Relaxed structures: Cmcm SrSn(010) on C2/c SrGeO3(100)

7 cells of SrSn(010) on 2 of SrGeO3(100), with [201] along [001]; the film is strained by +4.0% and −2.0% in the plane and −0.1% along its normal. The learned potential PET-MAD placed the film on the substrate, for up to three pairs of terminations. DFT then relaxed up to 6 Å on each side of the interface, with the rest of the substrate held and the rest of the film rigid, and the same atoms of each slab alone.

The interface (48 Ge, 144 O, 28 Sn and 76 Sr atoms), relaxed in r2SCAN+rVV10:
296
Lattice="0 11.2582 0 -14.4569 0 0 0 0 48" pbc="T T F"
Sr -8.722 3.284 6.943
Sr -1.494 3.284 6.943
O -8.248 7.756 7.012
O -1.02 7.756 7.012
O -13.72 2.328 7.055
O -6.491 2.328 7.055
Ge -14.023 1.014 8.139
Ge -6.794 1.014 8.139
Ge -7.515 6.696 8.087
Ge -0.287 6.696 8.087
O -8.64 1.123 8.193
O -1.412 1.123 8.193
O -7.815 4.966 8.166
O -0.587 4.966 8.166
O -12.956 6.646 8.293
O -5.727 6.646 8.293
O -13.771 10.607 8.277
O -6.543 10.607 8.277
Sr -8.938 9.557 8.634
Sr -1.709 9.557 8.634
Sr -12.64 4.088 8.846
Sr -5.411 4.088 8.846
O -10.362 3.084 8.854
O -3.134 3.084 8.854
O -11.076 8.705 9.302
O -3.848 8.705 9.302
Ge -9.691 1.653 9.569
Ge -2.463 1.653 9.569
Ge -11.922 7.274 9.624
Ge -4.694 7.274 9.624
O -13.318 1.7 9.667
O -6.09 1.7 9.667
O -8.221 7.218 9.68
O -0.992 7.218 9.68
O -10.377 0.232 10.192
O -3.148 0.232 10.192
O -11.273 5.782 10.216
O -4.044 5.782 10.216
Sr -12.545 10.42 10.57
Sr -5.317 10.42 10.57
Sr -9.039 4.932 10.684
Sr -1.81 4.932 10.684
O -8.669 2.248 10.926
O -1.44 2.248 10.926
O -12.975 7.774 11.022
O -5.746 7.774 11.022
O -13.767 3.957 11.141
O -6.538 3.957 11.141
O -7.876 9.579 11.107
O -0.648 9.579 11.107
Ge -14.108 2.269 11.172
Ge -6.88 2.269 11.172
Ge -7.526 7.9 11.177
Ge -0.297 7.9 11.177
O -13.755 1.06 12.32
O -6.527 1.06 12.32
O -7.93 6.689 12.32
O -0.702 6.689 12.32
Sr -12.65 5.605 12.574
Sr -5.421 5.605 12.574
Sr -9.036 11.234 12.574
Sr -1.807 11.234 12.574
O -10.141 4.521 12.828
O -2.913 4.521 12.828
O -11.544 10.15 12.828
O -4.316 10.15 12.828
O -10.166 1.602 14.032
O -2.937 1.602 14.032
Ge -10.491 3.291 13.97
Ge -3.263 3.291 13.97
O -11.519 7.231 14.032
O -4.291 7.231 14.032
Ge -11.194 8.92 13.97
Ge -3.966 8.92 13.97
O -12.285 3.377 14.124
O -5.057 3.377 14.124
O -9.4 9.006 14.124
O -2.172 9.006 14.124
Sr -12.684 0.714 14.493
Sr -5.456 0.714 14.493
Sr -9.001 6.343 14.493
Sr -1.773 6.343 14.493
O -14.019 5.376 14.892
O -6.79 5.376 14.892
O -7.667 11.005 14.892
O -0.438 11.005 14.892
Ge -13.335 3.921 15.486
O -9.743 3.921 15.486
Ge -6.107 3.921 15.486
O -2.515 3.921 15.486
O -11.942 9.55 15.486
Ge -8.35 9.55 15.486
O -4.713 9.55 15.486
Ge -1.121 9.55 15.486
O -14.019 2.466 16.08
O -6.79 2.466 16.08
O -7.667 8.095 16.08
O -0.438 8.095 16.08
Sr -9.001 1.499 16.479
Sr -1.773 1.499 16.479
Sr -12.684 7.128 16.479
Sr -5.456 7.128 16.479
O -12.285 4.465 16.848
O -5.057 4.465 16.848
O -9.4 10.095 16.848
O -2.172 10.095 16.848
O -11.519 0.611 16.94
O -4.291 0.611 16.94
O -10.166 6.24 16.94
O -2.937 6.24 16.94
Ge -10.491 4.551 17.002
Ge -3.263 4.551 17.002
Ge -11.194 10.18 17.002
Ge -3.966 10.18 17.002
O -10.141 3.321 18.144
O -2.913 3.321 18.144
O -11.544 8.951 18.144
O -4.316 8.951 18.144
Sr -12.65 2.237 18.398
Sr -5.421 2.237 18.398
Sr -9.036 7.866 18.398
Sr -1.807 7.866 18.398
O -7.93 1.153 18.652
O -0.702 1.153 18.652
O -13.755 6.782 18.652
O -6.527 6.782 18.652
Ge -14.105 5.552 19.794
Ge -6.877 5.552 19.794
Ge -7.58 11.181 19.794
Ge -0.352 11.181 19.794
O -13.014 0.009 19.949
O -5.786 0.009 19.949
O -13.78 3.863 19.857
O -6.552 3.863 19.857
O -8.671 5.638 19.949
O -1.442 5.638 19.949
O -7.905 9.492 19.857
O -0.677 9.492 19.857
Sr -9.07 2.975 20.317
Sr -1.841 2.975 20.317
Sr -12.616 8.604 20.317
Sr -5.387 8.604 20.317
O -11.281 2.008 20.717
O -4.052 2.008 20.717
O -10.405 7.637 20.717
O -3.176 7.637 20.717
Ge -11.964 0.553 21.311
O -8.328 0.553 21.311
Ge -4.736 0.553 21.311
O -1.099 0.553 21.311
O -13.358 6.182 21.311
Ge -9.721 6.182 21.311
O -6.129 6.182 21.311
Ge -2.493 6.182 21.311
O -10.405 4.728 21.904
O -3.176 4.728 21.904
O -11.281 10.357 21.904
O -4.052 10.357 21.904
Sr -12.616 3.76 22.304
Sr -5.387 3.76 22.304
Sr -9.07 9.39 22.304
Sr -1.841 9.39 22.304
O -13.014 1.097 22.673
O -5.786 1.097 22.673
O -8.671 6.727 22.673
O -1.442 6.727 22.673
Ge -7.58 1.183 22.827
Ge -0.352 1.183 22.827
O -7.905 2.873 22.764
O -0.677 2.873 22.764
Ge -14.105 6.813 22.827
Ge -6.877 6.813 22.827
O -13.78 8.502 22.764
O -6.552 8.502 22.764
O -13.755 5.583 23.969
O -6.527 5.583 23.969
O -7.93 11.212 23.969
O -0.702 11.212 23.969
Sr -9.036 4.498 24.223
Sr -1.807 4.498 24.223
Sr -12.65 10.128 24.223
Sr -5.421 10.128 24.223
O -4.359 3.401 24.529
O -2.886 9.04 24.511
O -11.553 3.478 24.551
O -10.157 9.156 24.556
O -10.023 6.226 25.614
O -11.571 0.561 25.681
Ge -11.206 2.237 25.683
Ge -3.932 2.246 25.729
Ge -3.226 7.814 25.657
Ge -10.46 7.887 25.662
O -4.281 0.548 25.841
O -2.148 2.313 25.783
O -2.933 6.106 25.779
O -12.255 7.861 25.843
O -5.032 7.865 25.752
O -9.432 2.348 25.896
Sr -5.47 5.177 26.056
Sr -12.685 5.256 26.065
Sr -1.7 10.873 26.184
Sr -8.981 10.963 26.171
O -6.779 9.881 26.523
O -0.402 4.258 26.615
O -13.954 9.895 26.563
O -7.697 4.289 26.695
Ge -6.036 8.46 27.107
Ge -1.078 2.77 27.178
O -4.562 3.031 27.233
Ge -13.315 8.436 27.183
O -2.473 8.456 27.164
O -11.935 2.788 27.259
Ge -8.371 2.811 27.296
O -9.731 8.408 27.252
O -0.309 1.297 27.523
O -7.533 1.37 27.598
O -6.706 6.989 27.744
O -14.008 6.985 27.812
Sr -8.942 6.041 27.899
Sr -12.668 0.392 28.024
Sr -5.478 0.353 28.023
Sr -1.746 5.913 28.038
O -11.323 5.364 28.228
O -4.952 9.056 28.438
O -10.275 10.927 28.435
O -2.084 3.315 28.556
Ge -11.204 3.674 28.622
O -12.264 8.98 28.569
O -9.437 3.327 28.692
Ge -10.439 9.25 28.687
Ge -3.161 8.883 28.788
Ge -3.844 3.217 28.904
O -2.477 10.398 29.153
O -4.071 4.864 29.391
O -4.545 1.876 29.713
O -3.039 7.399 29.677
Sr -5.451 6.739 29.784
Sr -12.408 6.777 29.797
O -11.934 3.188 30.088
O -10.146 8.223 30.06
Sr -1.643 10.703 31.424
Sr -9.88 2.676 31.529
Sr -13.694 3.857 31.743
Sr -3.117 5.808 31.729
Sr -5.476 1.311 31.827
Sr -8.225 7.719 31.821
Sr -11.579 9.234 32.084
Sn -6.715 4.486 32.345
Sn -0.202 7.437 32.354
Sn -4.731 9.151 32.386
Sn -2.373 2.619 32.601
Sn -8.636 10.909 32.62
Sn -12.873 0.9 32.667
Sn -10.848 5.82 32.714
Sn -2.458 8.311 34.166
Sn -4.553 3.585 34.34
Sn -8.627 5.171 34.448
Sn -10.73 0.307 34.537
Sn -12.861 6.75 34.54
Sn -6.596 9.986 34.473
Sn -0.386 1.889 34.563
Sr -5.556 6.769 34.934
Sr -3.493 0.276 35.018
Sr -7.624 1.983 35.049
Sr -11.773 3.49 35.138
Sr -1.417 5.115 35.082
Sr -13.929 9.909 35.097
Sr -9.698 8.348 35.217
Sr -10.741 0.295 37.84
Sr -0.414 1.903 37.84
Sr -4.545 3.512 37.84
Sr -8.675 5.12 37.84
Sr -12.806 6.728 37.84
Sr -2.48 8.337 37.84
Sr -6.61 9.945 37.84
Sn -3.514 0.295 38.553
Sn -7.645 1.903 38.553
Sn -11.775 3.511 38.553
Sn -1.449 5.12 38.553
Sn -5.58 6.728 38.553
Sn -9.71 8.336 38.553
Sn -13.841 9.945 38.553
Sn -5.577 1.101 40.524
Sn -9.707 2.71 40.524
Sn -13.838 4.318 40.524
Sn -3.512 5.927 40.524
Sn -7.642 7.535 40.524
Sn -11.773 9.143 40.524
Sn -1.446 10.751 40.524
Sr -12.8 1.103 41.009
Sr -2.474 2.711 41.009
Sr -6.604 4.319 41.009
Sr -10.735 5.927 41.009
Sr -0.408 7.536 41.009
Sr -4.539 9.144 41.009
Sr -8.669 10.752 41.009

The strained slab of Cmcm SrSn(010) alone (28 Sn and 28 Sr atoms), relaxed in r2SCAN+rVV10:
56
Lattice="0 11.2582 0 -14.4569 0 0 0 0 22.4" pbc="T T F"
Sr -5.583 1.087 6.684
Sr -9.713 2.696 6.684
Sr -13.844 4.304 6.683
Sr -3.518 5.912 6.684
Sr -7.649 7.52 6.684
Sr -11.778 9.129 6.683
Sr -1.452 10.737 6.683
Sn -12.812 1.087 7.182
Sn -2.486 2.696 7.182
Sn -6.617 4.304 7.183
Sn -10.747 5.912 7.182
Sn -0.42 7.521 7.183
Sn -4.551 9.129 7.183
Sn -8.682 10.737 7.182
Sn -10.748 0.28 9.131
Sn -0.421 1.888 9.131
Sn -4.552 3.497 9.131
Sn -8.682 5.105 9.131
Sn -12.813 6.713 9.131
Sn -2.487 8.322 9.131
Sn -6.617 9.93 9.131
Sr -3.518 0.281 9.839
Sr -7.649 1.889 9.839
Sr -11.779 3.498 9.839
Sr -1.453 5.106 9.839
Sr -5.583 6.714 9.839
Sr -9.714 8.323 9.84
Sr -13.844 9.931 9.839
Sr -10.74 0.279 12.548
Sr -0.414 1.887 12.548
Sr -4.544 3.495 12.548
Sr -8.675 5.103 12.548
Sr -12.805 6.712 12.548
Sr -2.479 8.32 12.548
Sr -6.61 9.928 12.548
Sn -3.514 0.278 13.261
Sn -7.644 1.887 13.261
Sn -11.775 3.495 13.261
Sn -1.448 5.103 13.261
Sn -5.579 6.712 13.261
Sn -9.709 8.32 13.261
Sn -13.84 9.928 13.261
Sn -5.576 1.085 15.232
Sn -9.707 2.693 15.232
Sn -13.837 4.302 15.232
Sn -3.511 5.91 15.232
Sn -7.641 7.518 15.232
Sn -11.772 9.127 15.232
Sn -1.446 10.735 15.232
Sr -12.799 1.086 15.717
Sr -2.473 2.694 15.717
Sr -6.604 4.303 15.717
Sr -10.734 5.911 15.717
Sr -0.408 7.519 15.717
Sr -4.538 9.128 15.717
Sr -8.669 10.736 15.717
